Relaxed surfaces of TlAuS (P42/nmc)

Miller indices refer to the conventional cell with roughly a = 9.9 Å, c = 6.7 Å. A slab's termination, or an adsorbate's site, needn't be the most stable one. Unless it was free, the lattice is the bulk crystal's, which may come from another functional.

A (001) slab (16 Au, 16 S and 16 Tl atoms), relaxed in r2SCAN with the first 24 atoms held:
48
Lattice="9.7444 0 0 0 9.7444 0 0 0 26.9378" pbc="T T F"
S 2.916 0 10.671
S 6.828 0 10.671
Tl 4.872 2.35 11.138
Tl 4.872 7.395 11.138
Au 1.564 1.564 11.733
Au 8.181 1.564 11.733
Au 1.564 8.181 11.733
Au 8.181 8.181 11.733
Tl 2.35 4.872 12.329
Tl 7.395 4.872 12.329
S 0 2.916 12.795
S 0 6.828 12.795
S 4.872 1.956 14.143
S 4.872 7.789 14.143
Tl 2.522 0 14.609
Tl 7.222 0 14.609
Au 3.308 3.308 15.205
Au 6.436 3.308 15.205
Au 3.308 6.436 15.205
Au 6.436 6.436 15.205
Tl 0 2.522 15.8
Tl 0 7.222 15.8
S 1.956 4.872 16.266
S 7.789 4.872 16.266
S 4.872 2.051 7.227
S 4.872 7.694 7.227
Tl 2.75 0 7.697
Tl 6.994 0 7.697
Au 3.313 3.322 8.374
Au 6.431 3.322 8.374
Au 3.313 6.422 8.374
Au 6.431 6.422 8.374
Tl 0 2.543 9.018
Tl 0 7.202 9.018
S 1.927 4.872 9.417
S 7.817 4.872 9.417
S 2.945 0 17.521
S 6.8 0 17.521
Tl 4.872 2.329 17.92
Tl 4.872 7.415 17.92
Au 1.559 1.55 18.563
Au 8.185 1.55 18.563
Au 1.559 8.194 18.563
Au 8.185 8.194 18.563
Tl 2.122 4.872 19.241
Tl 7.622 4.872 19.241
S 0 2.821 19.71
S 0 6.923 19.71

A (112) slab (32 Au, 32 S and 32 Tl atoms), relaxed in r2SCAN with the first 48 atoms held:
96
Lattice="13.7807 0 0 0 15.4308 0 0 0 29.3599" pbc="T T F"
Tl 1.784 6.011 11.795
Tl 11.997 13.726 11.795
S 2.062 1.76 11.906
S 11.718 9.475 11.906
Au 6.89 6.661 12.135
Au 6.89 14.376 12.135
Tl 11.997 6.547 12.859
Tl 1.784 14.262 12.859
S 8.953 2.366 13.11
Au 4.679 4.686 13.13
Au 9.102 4.686 13.13
S 4.828 10.082 13.11
Au 4.679 12.401 13.13
Au 9.102 12.401 13.13
S 8.953 7.005 13.15
S 4.828 14.721 13.15
Tl 11.997 2.825 13.4
Tl 1.784 10.54 13.4
Au 6.89 2.711 14.125
Au 6.89 10.426 14.125
S 2.062 7.612 14.354
S 11.718 15.327 14.354
Tl 1.784 3.361 14.464
Tl 11.997 11.076 14.464
Tl 5.107 7.573 14.896
Tl 8.674 15.288 14.896
S 4.828 3.322 15.006
S 8.953 11.037 15.006
Au 0 0.507 15.235
Au 0 8.223 15.235
Tl 5.107 0.393 15.959
Tl 8.674 8.109 15.959
S 11.718 3.928 16.21
Au 2.211 6.248 16.23
Au 11.569 6.248 16.23
S 2.062 11.644 16.21
Au 2.211 13.963 16.23
Au 11.569 13.963 16.23
S 2.062 0.852 16.25
S 11.718 8.567 16.25
Tl 8.674 4.387 16.501
Tl 5.107 12.102 16.501
Au 0 4.273 17.225
Au 0 11.988 17.225
S 8.953 1.458 17.454
S 4.828 9.174 17.454
Tl 5.107 4.923 17.565
Tl 8.674 12.638 17.565
S 2.057 4.553 8.209
S 11.723 12.269 8.209
Tl 0.387 0.356 8.267
Tl 13.393 8.071 8.267
Tl 4.822 4.474 8.877
Tl 8.959 12.19 8.877
Au 0.059 5.257 9.171
Au 13.721 12.972 9.171
S 11.72 0.957 9.986
Au 2.177 3.107 10.014
S 2.06 8.672 9.986
Au 11.603 10.822 10.014
Au 11.615 3.295 10.072
S 11.718 5.598 10.059
Au 2.165 11.01 10.072
S 2.063 13.314 10.059
Tl 8.821 1.497 10.368
Tl 4.96 9.212 10.368
Au 13.711 1.234 11.171
Au 0.069 8.95 11.171
S 4.802 6.114 11.289
S 8.978 13.829 11.289
Tl 5.081 1.786 11.563
Tl 8.699 9.502 11.563
Tl 11.972 1.432 17.796
Tl 1.809 9.147 17.796
S 2.088 4.82 18.071
S 11.693 12.535 18.071
Au 6.821 1.984 18.189
Au 6.96 9.699 18.189
Tl 1.931 1.721 18.992
Tl 11.85 9.437 18.992
Au 9.068 0.111 19.346
S 8.953 5.335 19.301
Au 9.056 7.639 19.288
Au 4.713 7.827 19.346
S 4.828 13.05 19.301
Au 4.725 15.354 19.288
S 4.83 2.261 19.374
S 8.951 9.977 19.374
Au 6.831 5.677 20.189
Au 6.95 13.392 20.189
Tl 2.068 6.459 20.483
Tl 11.712 14.174 20.483
Tl 7.278 2.862 21.093
Tl 6.503 10.578 21.093
S 4.833 6.38 21.151
S 8.948 14.095 21.151

A (101) slab (16 Au, 16 S and 16 Tl atoms), relaxed in r2SCAN with the first 24 atoms held:
48
Lattice="9.7444 0 0 0 11.9648 0 0 0 26.6791" pbc="T T F"
S 0 5.066 11.34
Au 3.308 0.802 11.42
Au 6.436 0.802 11.42
Au 1.564 6.784 11.42
Au 8.181 6.784 11.42
S 2.916 8.674 11.377
S 6.828 8.674 11.377
Tl 0 11.781 11.391
Tl 4.872 6.49 12.361
Tl 2.35 3.744 12.854
Tl 7.395 3.744 12.854
S 4.872 0.316 13.069
S 0 1.881 13.61
Tl 2.522 10.418 13.825
Tl 7.222 10.418 13.825
Tl 0 7.672 14.318
Au 1.564 1.395 15.259
Au 8.181 1.395 15.259
Tl 4.872 2.381 15.288
S 1.956 5.488 15.302
S 7.789 5.488 15.302
Au 3.308 7.378 15.259
Au 6.436 7.378 15.259
S 4.872 9.095 15.339
Tl 2.457 11.685 7.691
Tl 7.287 11.685 7.691
S 0 9.965 7.994
Tl 0 3.943 8.748
S 1.894 1.578 9.742
S 7.85 1.578 9.742
Au 3.313 3.447 9.711
Au 6.432 3.447 9.711
S 4.872 5.136 9.676
Au 1.547 9.421 9.652
Au 8.198 9.421 9.652
Tl 4.872 10.22 9.889
Tl 0 3.941 16.79
S 2.978 0.618 16.937
S 6.767 0.618 16.937
Au 3.326 4.741 17.027
Au 6.419 4.741 17.027
S 0 9.025 17.003
Au 1.559 10.714 16.968
Au 8.185 10.714 16.968
Tl 4.872 10.219 17.931
S 4.872 4.197 18.685
Tl 2.415 2.476 18.988
Tl 7.33 2.476 18.988
